Relaxed structures from a DFT study of the etch step *ReF3 + *F → ReF4(g) (the Re is an adatom, and takes F from the terrace) on Re(0001) with 1.0 F per nm² on its terrace

They can include metastable forms and reference structures, such as a clean host or a free molecule. Learned potentials proposed many of the starting structures, and made any amorphous part.

A slab (4 F and 65 Re atoms), relaxed in r2SCAN+rVV10 with the first 32 atoms held:
69
Lattice="11.006 0 0 -5.503 9.5315 0 0 0 22.5" pbc="T T F"
Re 0 1.589 6
Re 2.752 1.589 6
Re 5.503 1.589 6
Re 8.255 1.589 6
Re -1.376 3.971 6
Re 1.376 3.971 6
Re 4.127 3.971 6
Re 6.879 3.971 6
Re -2.752 6.354 6
Re 0 6.354 6
Re 2.752 6.354 6
Re 5.503 6.354 6
Re -4.127 8.737 6
Re -1.376 8.737 6
Re 1.376 8.737 6
Re 4.127 8.737 6
Re 1.376 0.794 8.226
Re 4.127 0.794 8.226
Re 6.879 0.794 8.226
Re 9.63 0.794 8.226
Re 0 3.177 8.226
Re 2.752 3.177 8.226
Re 5.503 3.177 8.226
Re 8.255 3.177 8.226
Re -1.376 5.56 8.226
Re 1.376 5.56 8.226
Re 4.127 5.56 8.226
Re 6.879 5.56 8.226
Re -2.752 7.943 8.226
Re 0 7.943 8.226
Re 2.752 7.943 8.226
Re 5.503 7.943 8.226
Re 5.515 6.352 10.437
Re -0.004 1.586 10.513
Re 2.757 1.574 10.453
Re 5.505 1.598 10.5
Re 8.251 1.59 10.516
Re -1.392 3.965 10.519
Re 1.373 3.99 10.52
Re -2.759 6.349 10.522
Re 0.009 6.345 10.526
Re 2.735 6.347 10.536
Re -4.12 8.734 10.502
Re -1.37 8.73 10.503
Re 1.373 8.739 10.509
Re 4.125 8.74 10.509
Re 4.126 3.969 10.57
Re 6.869 3.966 10.567
Re 1.336 0.754 12.604
Re 4.113 0.774 12.574
Re 6.861 0.807 12.591
Re 9.6 0.821 12.602
Re -0.021 3.165 12.576
Re 5.431 3.16 12.647
Re -1.338 5.574 12.574
Re -2.739 7.94 12.598
Re 0.008 7.953 12.603
Re 2.758 7.976 12.59
Re 5.523 7.972 12.593
Re 2.661 3.04 12.688
Re 8.264 3.202 12.69
Re 1.394 5.551 12.706
Re 6.911 5.57 12.681
Re 4.23 5.69 12.687
F 7.71 4.483 14.34
Re 3.425 4.379 14.543
F 5.137 3.389 14.799
F 1.727 5.368 14.868
F 3.476 4.353 16.429

A slab (4 F and 65 Re atoms), relaxed in r2SCAN+rVV10 with the first 32 atoms held:
69
Lattice="11.006 0 0 -5.503 9.5315 0 0 0 22.5" pbc="T T F"
Re 0 1.589 6
Re 2.752 1.589 6
Re 5.503 1.589 6
Re 8.255 1.589 6
Re -1.376 3.971 6
Re 1.376 3.971 6
Re 4.127 3.971 6
Re 6.879 3.971 6
Re -2.752 6.354 6
Re 0 6.354 6
Re 2.752 6.354 6
Re 5.503 6.354 6
Re -4.127 8.737 6
Re -1.376 8.737 6
Re 1.376 8.737 6
Re 4.127 8.737 6
Re 1.376 0.794 8.226
Re 4.127 0.794 8.226
Re 6.879 0.794 8.226
Re 9.63 0.794 8.226
Re 0 3.177 8.226
Re 2.752 3.177 8.226
Re 5.503 3.177 8.226
Re 8.255 3.177 8.226
Re -1.376 5.56 8.226
Re 1.376 5.56 8.226
Re 4.127 5.56 8.226
Re 6.879 5.56 8.226
Re -2.752 7.943 8.226
Re 0 7.943 8.226
Re 2.752 7.943 8.226
Re 5.503 7.943 8.226
Re 2.743 1.575 10.431
Re 0.002 1.601 10.519
Re 5.498 1.602 10.529
Re 8.258 1.585 10.503
Re -1.366 3.961 10.506
Re 4.153 3.982 10.544
Re 6.86 3.956 10.535
Re 2.768 6.342 10.515
Re -2.762 6.351 10.498
Re -0.019 6.355 10.455
Re 5.493 6.353 10.519
Re -4.129 8.73 10.517
Re -1.384 8.73 10.496
Re 1.38 8.74 10.505
Re 4.131 8.74 10.513
Re 1.372 3.97 10.57
Re 4.157 0.747 12.585
Re 1.393 0.782 12.581
Re 6.898 0.798 12.593
Re 9.638 0.799 12.593
Re 8.277 3.184 12.572
Re -1.391 5.57 12.578
Re 6.877 5.558 12.584
Re -2.766 7.931 12.605
Re 5.497 7.939 12.606
Re -0.007 7.99 12.601
Re 2.766 7.968 12.586
Re 2.851 3.036 12.665
Re 0.034 3.189 12.671
Re 4.106 5.577 12.682
Re 1.297 5.694 12.684
Re 5.548 3.157 12.886
Re 2.077 4.36 14.53
F 5.657 3.252 14.772
F 0.372 3.365 14.818
F 3.768 5.364 14.832
F 2.039 4.353 16.416

A slab (4 F and 65 Re atoms), relaxed in r2SCAN+rVV10 with the first 32 atoms held:
69
Lattice="11.006 0 0 -5.503 9.5315 0 0 0 22.5" pbc="T T F"
Re 0 1.589 6
Re 2.752 1.589 6
Re 5.503 1.589 6
Re 8.255 1.589 6
Re -1.376 3.971 6
Re 1.376 3.971 6
Re 4.127 3.971 6
Re 6.879 3.971 6
Re -2.752 6.354 6
Re 0 6.354 6
Re 2.752 6.354 6
Re 5.503 6.354 6
Re -4.127 8.737 6
Re -1.376 8.737 6
Re 1.376 8.737 6
Re 4.127 8.737 6
Re 1.376 0.794 8.226
Re 4.127 0.794 8.226
Re 6.879 0.794 8.226
Re 9.63 0.794 8.226
Re 0 3.177 8.226
Re 2.752 3.177 8.226
Re 5.503 3.177 8.226
Re 8.255 3.177 8.226
Re -1.376 5.56 8.226
Re 1.376 5.56 8.226
Re 4.127 5.56 8.226
Re 6.879 5.56 8.226
Re -2.752 7.943 8.226
Re 0 7.943 8.226
Re 2.752 7.943 8.226
Re 5.503 7.943 8.226
Re -0.001 1.586 10.519
Re 2.754 1.577 10.457
Re 5.503 1.599 10.517
Re 8.255 1.588 10.523
Re -1.381 3.972 10.503
Re 1.378 3.995 10.519
Re 6.87 3.967 10.516
Re 0.01 6.349 10.522
Re 2.732 6.341 10.519
Re -2.746 6.358 10.517
Re 5.514 6.358 10.456
Re -4.121 8.734 10.547
Re -1.376 8.731 10.516
Re 1.373 8.742 10.503
Re 4.129 8.74 10.519
Re 4.137 3.966 10.578
Re 1.356 0.814 12.63
Re 4.146 0.796 12.583
Re 6.87 0.786 12.599
Re 9.595 0.815 12.615
Re -0.02 3.167 12.572
Re 8.258 3.189 12.599
Re 6.888 5.542 12.582
Re -1.377 5.559 12.592
Re 0.001 7.946 12.592
Re 5.476 7.949 12.632
Re 2.751 7.966 12.572
Re 2.683 3.059 12.676
Re 5.478 3.191 12.686
Re 1.372 5.562 12.706
Re 4.196 5.679 12.676
Re -2.688 7.906 12.656
F -4.113 8.728 14.149
Re 3.389 4.399 14.558
F 5.107 3.406 14.827
F 1.692 5.377 14.878
F 3.46 4.359 16.448

A slab (4 F and 65 Re atoms, net moment 0.3 μB), relaxed in r2SCAN+rVV10 with the first 32 atoms held:
69
Lattice="11.006 0 0 -5.503 9.5315 0 0 0 22.5" pbc="T T F"
Re 0 1.589 6
Re 2.752 1.589 6
Re 5.503 1.589 6
Re 8.255 1.589 6
Re -1.376 3.971 6
Re 1.376 3.971 6
Re 4.127 3.971 6
Re 6.879 3.971 6
Re -2.752 6.354 6
Re 0 6.354 6
Re 2.752 6.354 6
Re 5.503 6.354 6
Re -4.127 8.737 6
Re -1.376 8.737 6
Re 1.376 8.737 6
Re 4.127 8.737 6
Re 1.376 0.794 8.226
Re 4.127 0.794 8.226
Re 6.879 0.794 8.226
Re 9.63 0.794 8.226
Re 0 3.177 8.226
Re 2.752 3.177 8.226
Re 5.503 3.177 8.226
Re 8.255 3.177 8.226
Re -1.376 5.56 8.226
Re 1.376 5.56 8.226
Re 4.127 5.56 8.226
Re 6.879 5.56 8.226
Re -2.752 7.943 8.226
Re 0 7.943 8.226
Re 2.752 7.943 8.226
Re 5.503 7.943 8.226
Re -0.001 1.586 10.519
Re 2.754 1.577 10.456
Re 5.503 1.599 10.517
Re 8.256 1.588 10.523
Re -1.381 3.971 10.502
Re 1.377 3.995 10.52
Re 6.87 3.967 10.517
Re 0.01 6.349 10.52
Re 2.732 6.341 10.52
Re -2.747 6.358 10.515
Re 5.514 6.357 10.456
Re -4.121 8.734 10.547
Re -1.376 8.731 10.515
Re 1.373 8.743 10.502
Re 4.129 8.739 10.518
Re 4.136 3.966 10.577
Re 1.357 0.814 12.63
Re 4.146 0.796 12.582
Re 6.87 0.786 12.6
Re 9.594 0.815 12.615
Re -0.019 3.167 12.572
Re 8.258 3.189 12.6
Re 6.887 5.542 12.582
Re -1.378 5.559 12.59
Re 0.001 7.946 12.59
Re 5.476 7.949 12.63
Re 2.751 7.965 12.572
Re 2.683 3.059 12.671
Re 5.479 3.192 12.687
Re 1.371 5.563 12.709
Re 4.195 5.679 12.672
Re -2.687 7.906 12.655
F -4.113 8.728 14.148
Re 3.39 4.397 14.562
F 5.108 3.404 14.828
F 1.692 5.377 14.877
F 3.458 4.358 16.452

A molecule (4 F and 1 Re atoms, net moment 3 μB), relaxed in r2SCAN+rVV10:
5
pbc="F F F"
Re 0 0 -0.001
F 0.906 1.546 0.481
F -1.6 0.939 -0.004
F 1.599 -0.94 0.012
F -0.905 -1.544 -0.489

A slab (4 F and 65 Re atoms, net moment 1.2 μB), relaxed in r2SCAN+rVV10 with the first 32 atoms held:
69
Lattice="11.006 0 0 -5.503 9.5315 0 0 0 22.5" pbc="T T F"
Re 0 1.589 6
Re 2.752 1.589 6
Re 5.503 1.589 6
Re 8.255 1.589 6
Re -1.376 3.971 6
Re 1.376 3.971 6
Re 4.127 3.971 6
Re 6.879 3.971 6
Re -2.752 6.354 6
Re 0 6.354 6
Re 2.752 6.354 6
Re 5.503 6.354 6
Re -4.127 8.737 6
Re -1.376 8.737 6
Re 1.376 8.737 6
Re 4.127 8.737 6
Re 1.376 0.794 8.226
Re 4.127 0.794 8.226
Re 6.879 0.794 8.226
Re 9.63 0.794 8.226
Re 0 3.177 8.226
Re 2.752 3.177 8.226
Re 5.503 3.177 8.226
Re 8.255 3.177 8.226
Re -1.376 5.56 8.226
Re 1.376 5.56 8.226
Re 4.127 5.56 8.226
Re 6.879 5.56 8.226
Re -2.752 7.943 8.226
Re 0 7.943 8.226
Re 2.752 7.943 8.226
Re 5.503 7.943 8.226
Re 0.001 1.593 10.512
Re 2.753 1.593 10.516
Re 5.498 1.582 10.511
Re 8.252 1.58 10.51
Re -1.372 3.97 10.512
Re 1.376 3.971 10.524
Re 4.127 3.984 10.53
Re 6.879 3.951 10.457
Re 2.756 6.345 10.528
Re -2.748 6.373 10.529
Re 0.006 6.354 10.51
Re -4.118 8.73 10.529
Re -1.381 8.735 10.534
Re 1.371 8.732 10.512
Re 4.135 8.73 10.502
Re 5.5 6.349 10.577
Re 1.387 0.822 12.587
Re 4.128 0.796 12.608
Re 6.866 0.792 12.613
Re 9.608 0.829 12.582
Re 0.006 3.18 12.611
Re 2.761 3.176 12.607
Re 5.517 3.166 12.583
Re 8.26 3.178 12.594
Re -1.36 5.544 12.589
Re 1.375 5.557 12.603
Re -0.002 7.929 12.606
Re 2.727 7.954 12.589
Re 5.459 8.041 12.621
Re 6.91 5.486 12.665
Re 4.11 5.554 12.692
Re -2.742 7.938 12.691
Re 6.381 6.44 14.779
F 5.402 8.157 14.771
F 4.592 5.633 14.994
F -3.036 7.584 15.007
F 7.085 5.187 15.967

A slab (4 F and 65 Re atoms, net moment 1.1 μB), relaxed in r2SCAN+rVV10 with the first 32 atoms held:
69
Lattice="11.006 0 0 -5.503 9.5315 0 0 0 22.5" pbc="T T F"
Re 0 1.589 6
Re 2.752 1.589 6
Re 5.503 1.589 6
Re 8.255 1.589 6
Re -1.376 3.971 6
Re 1.376 3.971 6
Re 4.127 3.971 6
Re 6.879 3.971 6
Re -2.752 6.354 6
Re 0 6.354 6
Re 2.752 6.354 6
Re 5.503 6.354 6
Re -4.127 8.737 6
Re -1.376 8.737 6
Re 1.376 8.737 6
Re 4.127 8.737 6
Re 1.376 0.794 8.226
Re 4.127 0.794 8.226
Re 6.879 0.794 8.226
Re 9.63 0.794 8.226
Re 0 3.177 8.226
Re 2.752 3.177 8.226
Re 5.503 3.177 8.226
Re 8.255 3.177 8.226
Re -1.376 5.56 8.226
Re 1.376 5.56 8.226
Re 4.127 5.56 8.226
Re 6.879 5.56 8.226
Re -2.752 7.943 8.226
Re 0 7.943 8.226
Re 2.752 7.943 8.226
Re 5.503 7.943 8.226
Re -0.001 1.583 10.512
Re 2.752 1.6 10.533
Re 5.504 1.583 10.512
Re 8.255 1.587 10.523
Re -1.376 3.963 10.507
Re 1.393 3.967 10.546
Re 4.11 3.968 10.546
Re 6.879 3.963 10.507
Re -2.751 6.355 10.501
Re 0.003 6.363 10.469
Re 5.5 6.364 10.469
Re -4.127 8.745 10.512
Re -1.376 8.745 10.512
Re 1.388 8.73 10.52
Re 4.115 8.73 10.52
Re 2.751 6.36 10.555
Re 1.373 0.798 12.61
Re 4.13 0.798 12.61
Re 6.883 0.778 12.602
Re 9.625 0.778 12.603
Re -0.028 3.133 12.583
Re 5.532 3.133 12.583
Re 8.255 3.172 12.613
Re -1.405 5.567 12.57
Re 6.908 5.567 12.569
Re -2.751 7.964 12.612
Re -0.016 7.96 12.577
Re 5.519 7.96 12.577
Re 2.752 3.159 12.708
Re 1.219 5.53 12.68
Re 4.284 5.53 12.679
Re 2.752 7.935 12.671
Re 2.752 5.52 14.651
F 0.795 5.493 14.91
F 4.71 5.494 14.911
F 2.752 3.605 15.032
F 2.752 7.425 15.038

A slab (4 F and 65 Re atoms, net moment 1 μB), relaxed in r2SCAN+rVV10 with the first 32 atoms held:
69
Lattice="11.006 0 0 -5.503 9.5315 0 0 0 22.5" pbc="T T F"
Re 0 1.589 6
Re 2.752 1.589 6
Re 5.503 1.589 6
Re 8.255 1.589 6
Re -1.376 3.971 6
Re 1.376 3.971 6
Re 4.127 3.971 6
Re 6.879 3.971 6
Re -2.752 6.354 6
Re 0 6.354 6
Re 2.752 6.354 6
Re 5.503 6.354 6
Re -4.127 8.737 6
Re -1.376 8.737 6
Re 1.376 8.737 6
Re 4.127 8.737 6
Re 1.376 0.794 8.226
Re 4.127 0.794 8.226
Re 6.879 0.794 8.226
Re 9.63 0.794 8.226
Re 0 3.177 8.226
Re 2.752 3.177 8.226
Re 5.503 3.177 8.226
Re 8.255 3.177 8.226
Re -1.376 5.56 8.226
Re 1.376 5.56 8.226
Re 4.127 5.56 8.226
Re 6.879 5.56 8.226
Re -2.752 7.943 8.226
Re 0 7.943 8.226
Re 2.752 7.943 8.226
Re 5.503 7.943 8.226
Re 0.001 1.583 10.499
Re 2.752 1.597 10.519
Re 5.505 1.588 10.519
Re 8.248 1.585 10.52
Re -1.38 3.975 10.499
Re 4.12 3.966 10.518
Re 6.876 3.974 10.508
Re -2.752 6.358 10.514
Re 0.008 6.351 10.519
Re 2.743 6.351 10.518
Re 5.506 6.356 10.516
Re -4.124 8.735 10.514
Re -1.372 8.739 10.512
Re 1.377 8.739 10.519
Re 4.128 8.733 10.508
Re 1.369 3.968 10.602
Re 1.358 0.788 12.584
Re 4.128 0.781 12.594
Re 6.876 0.793 12.61
Re 9.623 0.795 12.599
Re 5.53 3.176 12.594
Re 8.251 3.17 12.599
Re -1.39 5.548 12.584
Re 4.154 5.575 12.585
Re 6.888 5.559 12.61
Re -2.749 7.944 12.607
Re -0.011 7.95 12.594
Re 2.765 7.967 12.594
Re 5.506 7.951 12.61
Re -0.047 3.15 12.747
Re 2.818 3.163 12.667
Re 1.397 5.625 12.667
F 2.788 3.203 14.847
F 1.418 5.58 14.846
Re 0.857 3.673 14.888
F 0.716 2.075 15.844
F -0.598 4.354 15.841
